Relaxed structures: Al0.125Ga0.875As0.625Sb0.375/In0.8125Al0.1875As on InP(001)

Each layer is strained to the substrate's lattice, and an alloy is one quasirandom cell.

A superlattice of the two layers (Al7As41Ga22In19Sb7), relaxed in r2SCAN:
96
Lattice="8.3226 0 0 0 8.3226 0 0 0 35.7062" pbc="T T T"
Ga 8.314 0.006 0.74
Ga 4.169 4.185 0.817
Ga 8.312 4.157 0.775
Ga 4.168 8.302 0.812
As 6.266 0.01 2.145
As 2.061 4.174 2.174
As 6.26 4.154 2.164
As 2.055 8.313 2.159
Ga 6.253 2.075 3.535
Ga 6.317 6.25 3.488
Ga 2.071 2.078 3.566
Ga 1.99 6.248 3.552
As 4.195 2.079 4.941
As 8.294 2.079 4.945
Sb 4.188 6.246 5.01
As 8.28 6.244 4.964
Ga 8.243 0.009 6.337
Al 8.226 4.152 6.33
Ga 4.261 0.124 6.443
Al 4.274 4.026 6.452
Sb 2.056 0.043 7.878
As 6.286 0.039 7.857
Sb 2.05 4.118 7.877
As 6.29 4.122 7.868
Ga 6.253 6.248 9.215
Ga 6.346 2.075 9.324
Ga 2.084 6.242 9.38
Ga 1.957 2.08 9.501
Sb 4.191 2.08 10.874
As 8.272 2.074 10.894
Sb 4.205 6.246 10.879
Sb 8.289 6.253 10.882
Ga 8.296 0.108 12.388
Ga 8.297 4.059 12.353
Ga 4.182 0.012 12.46
Ga 4.183 4.155 12.455
As 2.063 0.044 13.787
As 6.256 0.041 13.823
As 2.044 4.126 13.759
As 6.276 4.13 13.795
Ga 1.982 6.237 15.094
Ga 6.336 6.237 15.114
Ga 2.09 2.098 15.236
Ga 6.232 2.098 15.237
As 0.001 6.253 16.538
As 8.31 2.069 16.582
Sb 4.156 6.156 16.571
As 4.175 2.174 16.652
In 8.3 4.174 18.135
In 4.179 0.059 18.203
Al 4.179 4.091 18.206
In 8.296 8.307 18.178
As 2.162 4.144 19.598
As 2.078 0.012 19.731
As 6.155 4.245 19.69
As 6.233 8.228 19.821
In 2.117 6.2 21.229
Al 6.204 6.2 21.229
In 2.101 2.12 21.257
In 6.223 2.113 21.251
As 8.223 6.221 22.655
As 0 2.086 22.788
As 4.261 6.134 22.771
As 4.163 2.181 22.868
Al 4.177 4.179 24.293
In 8.309 4.189 24.311
In 4.174 8.297 24.292
In 8.306 8.283 24.305
As 2.189 4.178 25.755
As 6.133 4.165 25.776
As 2.092 8.312 25.875
As 6.227 8.318 25.897
In 2.124 2.124 27.417
In 6.203 2.122 27.416
In 2.124 6.204 27.418
In 6.199 6.201 27.418
As 8.32 6.221 28.93
As 8.313 2.101 28.953
As 4.177 2.187 29.085
As 4.165 6.137 29.061
Al 4.182 4.18 30.546
In 8.298 4.175 30.546
In 4.182 8.308 30.536
In 8.293 8.308 30.505
As 2.182 4.169 31.969
As 6.137 4.266 32.074
As 2.069 8.321 32.052
As 6.245 8.219 32.155
In 2.112 2.107 33.575
In 6.211 2.101 33.585
In 2.092 6.221 33.597
Al 6.226 6.223 33.606
As 0.006 2.101 35.121
As 4.249 6.241 35.111
As 8.231 6.221 35.076
As 4.155 2.083 35.205
